Relaxed crystal structures

Y5Sb3O14 (Pm), relaxed in r2SCAN:
{"group": "Pm", "cell": {"a": 6.456, "b": 7.44, "c": 6.552, "beta": 109.62}, "sites": [["Y", "1a", 0, 0, 0], ["Y", "1a", 0.4791, 0, 0.476], ["Y", "1b", 0.5524, 0.5, 0.4696], ["Y", "2c", 0.475, 0.2458, 0.9601], ["Sb", "1b", 0.9756, 0.5, 0.9756], ["Sb", "2c", 0.0121, 0.2483, 0.4785], ["O", "1a", 0.0748, 0, 0.3926], ["O", "1a", 0.3662, 0, 0.1186], ["O", "1a", 0.6292, 0, 0.8462], ["O", "1b", 0.4143, 0.5, 0.1172], ["O", "1b", 0.6503, 0.5, 0.8388], ["O", "1b", 0.9378, 0.5, 0.5151], ["O", "2c", 0.093, 0.2024, 0.7895], ["O", "2c", 0.3304, 0.2829, 0.5439], ["O", "2c", 0.6982, 0.2143, 0.4204], ["O", "2c", 0.9324, 0.2828, 0.1544]]}

Y5Sb3O14 (P1), no spin, relaxed in r2SCAN:
{"group": "P1", "cell": {"a": 6.473, "b": 6.458, "c": 7.526, "alpha": 89.42, "beta": 89.97, "gamma": 71.44}, "sites": [["Sb", "1a", 0, 0, 0.25], ["Sb", "1a", 0.0035, 0.0055, 0.7489], ["Sb", "1a", 0.4669, 0.562, 0.2892], ["Y", "1a", -0.0023, 0.4685, 0.0026], ["Y", "1a", 0.4816, 0.5183, 0.7687], ["Y", "1a", 0.9962, 0.5344, 0.5055], ["Y", "1a", 0.538, 1.0201, 0.5011], ["Y", "1a", 0.4762, 0.0071, -0.0067], ["O", "1a", 0.971, 0.3043, 0.2887], ["O", "1a", 0.0734, 0.6878, 0.7808], ["O", "1a", 0.6918, 0.0423, 0.2182], ["O", "1a", 0.3201, 0.9391, 0.7125], ["O", "1a", 0.3265, 0.9155, 0.2872], ["O", "1a", 0.6842, 0.0781, 0.7731], ["O", "1a", 0.0831, 0.6764, 0.2275], ["O", "1a", 0.9397, 0.3215, 0.7202], ["O", "1a", 0.643, 0.65, -0.0304], ["O", "1a", 0.3692, 0.3963, 0.4992], ["O", "1a", 0.6342, 0.6519, 0.4942], ["O", "1a", 0.3483, 0.357, -0.0304], ["O", "1a", 0.0717, 0.0631, 0.0014], ["O", "1a", 0.9333, 0.9343, 0.5004]]}

Zr3Sb2O10 (Pc), relaxed in r2SCAN:
{"group": "Pc", "cell": {"a": 13.3, "b": 5.149, "c": 5.396, "beta": 87.1}, "sites": [["Sb", "2a", 0, 0.7532, 0], ["Sb", "2a", 0.7817, 0.7369, 0.6727], ["Zr", "2a", 0.211, 0.7825, 0.3141], ["Zr", "2a", 0.387, 0.7156, 0.809], ["Zr", "2a", 0.5961, 0.7856, 0.127], ["O", "2a", 0.0599, 0.4387, 0.7899], ["O", "2a", 0.1363, 0.9044, 0.9815], ["O", "2a", 0.274, 0.5053, 0.5443], ["O", "2a", 0.31, 0.9966, 0.5891], ["O", "2a", 0.4652, 0.4491, 0.6051], ["O", "2a", 0.5033, 0.0408, 0.3367], ["O", "2a", 0.6648, 0.4773, 0.3234], ["O", "2a", 0.689, 0.9886, 0.3883], ["O", "2a", 0.8602, 0.6367, 0.0117], ["O", "2a", 0.9612, 0.0535, 0.2103]]}

Zr4Sb2O13 (C2/c), relaxed in r2SCAN:
{"group": "C2/c", "cell": {"a": 33.304, "b": 5.083, "c": 5.348, "beta": 99.7}, "sites": [["Sb", "8f", 0.0517, 0.7562, 0.2561], ["Zr", "8f", 0.1357, 0.7793, 0.6936], ["Zr", "8f", 0.2071, 0.715, 0.2884], ["O", "4e", 0, 0.5843, 0.25], ["O", "8f", 0.0394, 0.0753, 0.4323], ["O", "8f", 0.0782, 0.433, 0.0857], ["O", "8f", 0.1093, 0.8922, 0.3103], ["O", "8f", 0.1644, 0.514, 0.9682], ["O", "8f", 0.1794, 1.0053, 0.0303], ["O", "8f", 0.2406, 0.4406, 0.1362]]}

Zr3Sb2O10 (P-1), relaxed in r2SCAN:
{"group": "P-1", "cell": {"a": 13.865, "b": 5.09, "c": 5.42, "alpha": 89.1, "beta": 94.08, "gamma": 79.54}, "sites": [["Sb", "2i", -0.0005, 0.7087, 0.2621], ["Sb", "2i", 0.2146, 0.6215, 0.8437], ["Zr", "2i", 0.2061, 0.1273, 0.3268], ["Zr", "2i", 0.4146, 0.5705, 0.2218], ["Zr", "2i", 0.4128, 0.0174, 0.7197], ["O", "2i", 0.0922, 0.4943, 0.9335], ["O", "2i", 0.0739, 0.3597, 0.4229], ["O", "2i", 0.1669, 0.9365, 0.0365], ["O", "2i", 0.1619, 0.8298, 0.5479], ["O", "2i", 0.2763, 0.2911, 0.6702], ["O", "2i", 0.2801, 0.4225, 0.1573], ["O", "2i", 0.3447, 0.7357, 0.8657], ["O", "2i", 0.3452, 0.9023, 0.3776], ["O", "2i", 0.4782, 0.263, 0.4688], ["O", "2i", 0.4827, 0.2523, 0.9703]]}

Zr4Sb2O13 (Cc), no spin, relaxed in r2SCAN:
{"group": "Cc", "cell": {"a": 33.037, "b": 5.089, "c": 5.33, "beta": 86.89}, "sites": [["Sb", "4a", 0.0537, 0.7553, 0.186], ["Sb", "4a", 0.4489, 0.745, 0.7216], ["Zr", "4a", 0.1376, 0.7805, 0.5037], ["Zr", "4a", 0.2085, 0.7137, 0.9918], ["Zr", "4a", 0.2943, 0.7859, 0.6437], ["Zr", "4a", 0.3653, 0.7193, 0.1001], ["O", "4a", 0.0013, 0.5928, 0.2501], ["O", "4a", 0.0427, 0.0768, 0.3765], ["O", "4a", 0.0798, 0.4306, 0.9799], ["O", "4a", 0.1113, 0.8895, 0.1571], ["O", "4a", 0.1655, 0.5119, 0.75], ["O", "4a", 0.1814, 0.0096, 0.7634], ["O", "4a", 0.242, 0.4368, 0.1745], ["O", "4a", 0.2612, 0.0665, 0.4732], ["O", "4a", 0.3219, 0.4956, 0.4038], ["O", "4a", 0.3368, 0.9855, 0.3552], ["O", "4a", 0.3912, 0.6115, 0.7333], ["O", "4a", 0.423, 0.0679, 0.5323], ["O", "4a", 0.4598, 0.4235, 0.9049]]}

Zr4Sb2O13 (P1), relaxed in r2SCAN:
{"group": "P1", "cell": {"a": 16.908, "b": 5.033, "c": 5.436, "alpha": 90.13, "beta": 99.09, "gamma": 81.31}, "sites": [["Zr", "1a", 0.1034, 0.7045, 0.2561], ["Sb", "1a", 0.1132, 0.1938, 0.7688], ["Sb", "1a", 0.9055, 0.3098, 0.7939], ["Sb", "1a", 0.901, 0.8226, 0.2927], ["Sb", "1a", 0.2753, 0.6248, 0.686], ["Zr", "1a", 0.2742, 0.101, 0.2111], ["Zr", "1a", 0.7369, 0.3764, 0.3648], ["Zr", "1a", 0.7362, 0.9268, 0.8591], ["Zr", "1a", 0.4251, 0.5323, 0.3346], ["Zr", "1a", 0.4243, 0.0841, 0.8377], ["Zr", "1a", 0.5923, 0.5016, 0.7662], ["Zr", "1a", 0.5928, 0.9421, 0.2648], ["O", "1a", 1.0001, 0.5926, 0.2992], ["O", "1a", 0.0111, 0.4219, 0.7987], ["O", "1a", 0.0953, 0.0428, 0.4517], ["O", "1a", 0.0916, 0.8913, 0.9417], ["O", "1a", 0.9307, 0.9873, 0.6054], ["O", "1a", 0.9313, 0.1149, 0.1059], ["O", "1a", 0.1672, 0.3435, 0.0819], ["O", "1a", 0.1739, 0.4648, 0.6049], ["O", "1a", 0.8496, 0.6528, 0.9664], ["O", "1a", 0.8491, 0.5328, 0.4723], ["O", "1a", 0.2364, 0.7781, 0.3438], ["O", "1a", 0.2358, 0.961, 0.8378], ["O", "1a", 0.7906, 0.2217, 0.7375], ["O", "1a", 0.7885, 0.0228, 0.2357], ["O", "1a", 0.3331, 0.3982, 0.9823], ["O", "1a", 0.3361, 0.3134, 0.5007], ["O", "1a", 0.6785, 0.6648, 0.0939], ["O", "1a", 0.6778, 0.6926, 0.5925], ["O", "1a", 0.3797, 0.8895, 0.1362], ["O", "1a", 0.3742, 0.7764, 0.6352], ["O", "1a", 0.648, 0.1831, 1.0133], ["O", "1a", 0.6491, 0.2032, 0.515], ["O", "1a", 0.4915, 0.2401, 0.1635], ["O", "1a", 0.4921, 0.3083, 0.6641], ["O", "1a", 0.5265, 0.8018, 0.9317], ["O", "1a", 0.5258, 0.7123, 0.4328]]}

Y5Sb3O14 (P21/m), no spin, relaxed in r2SCAN:
{"group": "P2_1/m", "cell": {"a": 12.955, "b": 7.44, "c": 6.63, "beta": 110.11}, "sites": [["Sb", "2a", 0, 0, 0], ["Sb", "2b", 0.5, 0, 0], ["Sb", "2e", 0.9745, 0.25, 0.5284], ["Y", "4f", 0.2645, 0.0097, 0.5264], ["Y", "2e", 0.5002, 0.25, 0.4694], ["Y", "2e", 0.2662, 0.25, -0.0043], ["Y", "2e", 0.7713, 0.25, -0.0055], ["O", "2e", 0.2153, 0.25, 0.6483], ["O", "2e", 0.6848, 0.25, 0.631], ["O", "2e", 0.8177, 0.25, 0.3544], ["O", "2e", 0.319, 0.25, 0.3538], ["O", "2e", 0.9699, 0.25, 0.0649], ["O", "2e", 0.4653, 0.25, 0.0685], ["O", "4f", 0.0702, 0.9522, 0.3162], ["O", "4f", 0.5358, 0.9689, 0.318], ["O", "4f", 0.1486, 0.0352, 0.0018], ["O", "4f", 0.6577, 0.0386, 0.071]]}

Y11Sb5O28 (Pm), relaxed in r2SCAN:
{"group": "Pm", "cell": {"a": 10.539, "b": 7.455, "c": 7.463, "beta": 90.54}, "sites": [["Sb", "1b", 0.005, 0.5, 0.977], ["Sb", "2c", 0.7588, 0.2498, 0.2374], ["Sb", "2c", 0.2621, 0.249, 0.7315], ["Y", "1a", 0.0037, 0, 0.0001], ["Y", "1a", 0.4837, 0, 0.4872], ["Y", "1a", -0.0084, 0, 0.4762], ["Y", "1a", 0.4966, 0, 0.9599], ["Y", "1b", 0.5139, 0.5, 0.4579], ["Y", "1b", 0.027, 0.5, 0.5148], ["Y", "1b", 0.531, 0.5, -0.0109], ["Y", "2c", 0.7489, 0.2438, 0.7143], ["Y", "2c", 0.2568, 0.2525, 0.2225], ["O", "1a", 0.8287, 0, 0.2333], ["O", "1a", 0.3321, 0, 0.7241], ["O", "1a", 0.1198, 0, 0.2466], ["O", "1a", 0.6175, 0, 0.7198], ["O", "1a", 0.8831, 0, 0.7435], ["O", "1a", 0.3886, 0, 0.2175], ["O", "1b", 0.1323, 0.5, 0.263], ["O", "1b", 0.6259, 0.5, 0.7174], ["O", "1b", 0.8883, 0.5, 0.7558], ["O", "1b", 0.3969, 0.5, 0.2144], ["O", "1b", 0.2071, 0.5, 0.7157], ["O", "1b", 0.6911, 0.5, 0.2318], ["O", "2c", 0.1547, 0.2038, 0.941], ["O", "2c", 0.6281, 0.2186, 0.4204], ["O", "2c", 0.8986, 0.2883, 0.0647], ["O", "2c", 0.3736, 0.2747, 0.5174], ["O", "2c", 0.874, 0.2812, 0.4454], ["O", "2c", 0.3996, 0.2799, 0.9074], ["O", "2c", 0.1208, 0.2171, 0.5638], ["O", "2c", 0.6474, 0.2192, 0.0266]]}

Y3SbO6 (I213), relaxed in r2SCAN:
{"group": "I2_13", "cell": {"a": 10.666}, "sites": [["Sb", "8a", 0.2458, 0.2458, 0.2458], ["Y", "12b", 0.9694, 0, 0.25], ["Y", "12b", 0.4718, 0, 0.25], ["O", "24c", 0.3793, 0.1682, 0.3649], ["O", "24c", 0.0992, 0.3732, 0.1014]]}

Zr2SbO6 (Cc), relaxed in r2SCAN:
{"group": "Cc", "cell": {"a": 32.644, "b": 5.158, "c": 5.307, "beta": 102.32}, "sites": [["Sb", "4a", 0.0526, 0.7523, 0.25], ["Sb", "4a", 0.4603, 0.2108, 0.5287], ["Zr", "4a", 0.1403, 0.7818, 0.7088], ["Zr", "4a", 0.2129, 0.712, 0.3204], ["Zr", "4a", 0.3015, 0.7897, 0.7658], ["Zr", "4a", 0.374, 0.7076, 0.3726], ["O", "4a", 0.9988, 0.5918, 0.244], ["O", "4a", 0.035, 0.0617, 0.4285], ["O", "4a", 0.0791, 0.4331, 0.0902], ["O", "4a", 0.1096, 0.9025, 0.3216], ["O", "4a", 0.1668, 0.5083, 0.9879], ["O", "4a", 0.1825, -0.0048, 0.0427], ["O", "4a", 0.2439, 0.4143, 0.1949], ["O", "4a", 0.2663, 0.0788, 0.8904], ["O", "4a", 0.3272, 0.5081, 1.0463], ["O", "4a", 0.3435, 0.9917, 1.0856], ["O", "4a", 0.4032, 0.5984, 0.7473], ["O", "4a", 0.4284, 0.0905, 0.8336]]}

Zr2SbO6 (Cc), no spin, relaxed in r2SCAN:
{"group": "Cc", "cell": {"a": 32.349, "b": 5.122, "c": 5.361, "beta": 94.88}, "sites": [["Sb", "4a", 0.0523, 0.7527, 0.207], ["Sb", "4a", 0.4608, 0.2068, 0.5874], ["Zr", "4a", 0.1391, 0.7813, 0.589], ["Zr", "4a", 0.2112, 0.7128, 0.1324], ["Zr", "4a", 0.2989, 0.7894, 0.8571], ["Zr", "4a", 0.3706, 0.7087, 0.3779], ["O", "4a", 0.999, 0.5967, 0.2403], ["O", "4a", 0.0355, 0.0635, 0.3997], ["O", "4a", 0.079, 0.4326, 0.0239], ["O", "4a", 0.1089, 0.9037, 0.2315], ["O", "4a", 0.1655, 0.5074, 0.8571], ["O", "4a", 0.1817, 0.0058, 0.8768], ["O", "4a", 0.2435, 0.4296, 0.3375], ["O", "4a", 0.2636, 0.0665, 0.6581], ["O", "4a", 0.3242, 0.4979, 0.6382], ["O", "4a", 0.3411, 0.987, 0.6047], ["O", "4a", 0.3987, 0.5886, 0.0589], ["O", "4a", 0.4277, 0.07, 0.8841]]}

Zr4Sb2O11 (C2/c), relaxed in r2SCAN:
{"group": "C2/c", "cell": {"a": 32.122, "b": 5.199, "c": 5.339, "beta": 86.18}, "sites": [["Sb", "8f", 0.0446, 0.7058, 0.0552], ["Zr", "8f", 0.1351, 0.7955, 0.3655], ["Zr", "8f", 0.2061, 0.7074, 0.8516], ["O", "4e", 0, 0.4562, 0.25], ["O", "8f", 0.0752, 0.4161, 0.8725], ["O", "8f", 0.1054, 0.9062, 0.0398], ["O", "8f", 0.1622, 0.5117, 0.5968], ["O", "8f", 0.1795, -0.004, 0.6257], ["O", "8f", 0.2389, 0.4185, 0.6689]]}

Zr4Sb2O11 (Cc), no spin, relaxed in r2SCAN:
{"group": "Cc", "cell": {"a": 32.039, "b": 5.232, "c": 5.268, "beta": 85.2}, "sites": [["Sb", "4a", 0.0461, 0.7146, 0.05], ["Sb", "4a", 0.4547, 0.2052, 0.5994], ["Zr", "4a", 0.1366, 0.7942, 0.3629], ["Zr", "4a", 0.2079, 0.7077, 0.8414], ["Zr", "4a", 0.296, 0.7922, 0.1289], ["Zr", "4a", 0.3675, 0.7044, 0.6052], ["O", "4a", -0.0034, 0.5374, 0.2704], ["O", "4a", 0.0744, 0.4054, 0.8735], ["O", "4a", 0.106, 0.9049, 0.0389], ["O", "4a", 0.1626, 0.511, 0.5945], ["O", "4a", 0.1801, 0.9937, 0.6155], ["O", "4a", 0.239, 0.4049, 0.6691], ["O", "4a", 0.2628, 0.093, 0.3035], ["O", "4a", 0.3222, 0.5099, 0.3627], ["O", "4a", 0.3388, 0.99, 0.3723], ["O", "4a", 0.397, 0.6046, 0.934], ["O", "4a", 0.4241, 0.1, 0.9654]]}

Y11Sb5O28 (Pm), relaxed in r2SCAN:
{"group": "Pm", "cell": {"a": 6.435, "b": 7.452, "c": 12.987, "beta": 109.51}, "sites": [["Sb", "1b", 0.982, 0.5, 0.986], ["Sb", "2c", 1.0155, 0.2486, 0.2389], ["Sb", "2c", 1.0155, 0.2499, 0.7328], ["Y", "1a", 0.0026, 0, 0.9975], ["Y", "1a", 1.0165, 0, 0.5002], ["Y", "1a", 0.4811, 0, 0.2363], ["Y", "1a", 0.4847, 0, 0.7341], ["Y", "1b", 1.0149, 0.5, 0.4704], ["Y", "1b", 0.5506, 0.5, 0.2349], ["Y", "1b", 0.5531, 0.5, 0.732], ["Y", "2c", 0.4777, 0.2466, 0.9755], ["Y", "2c", 0.5174, 0.2492, 0.4875], ["O", "1a", 0.076, 0, 0.1977], ["O", "1a", 0.087, 0, 0.6976], ["O", "1a", 0.3696, 0, 0.0552], ["O", "1a", 0.3783, 0, 0.5557], ["O", "1a", 0.6346, 0, 0.9192], ["O", "1a", 0.6417, 0, 0.4212], ["O", "1b", 0.4258, 0.5, 0.0549], ["O", "1b", 0.3862, 0.5, 0.5519], ["O", "1b", 0.6591, 0.5, 0.9142], ["O", "1b", 0.6511, 0.5, 0.4173], ["O", "1b", 0.9399, 0.5, 0.7548], ["O", "1b", 0.9488, 0.5, 0.2707], ["O", "2c", 0.0851, 0.2039, 0.8898], ["O", "2c", 0.1025, 0.221, 0.3983], ["O", "2c", 0.9268, 0.2848, 0.0755], ["O", "2c", 0.946, 0.277, 0.5734], ["O", "2c", 0.3288, 0.2815, 0.2633], ["O", "2c", 0.3381, 0.2833, 0.7727], ["O", "2c", 0.6944, 0.2187, 0.6969], ["O", "2c", 0.7036, 0.2144, 0.2125]]}
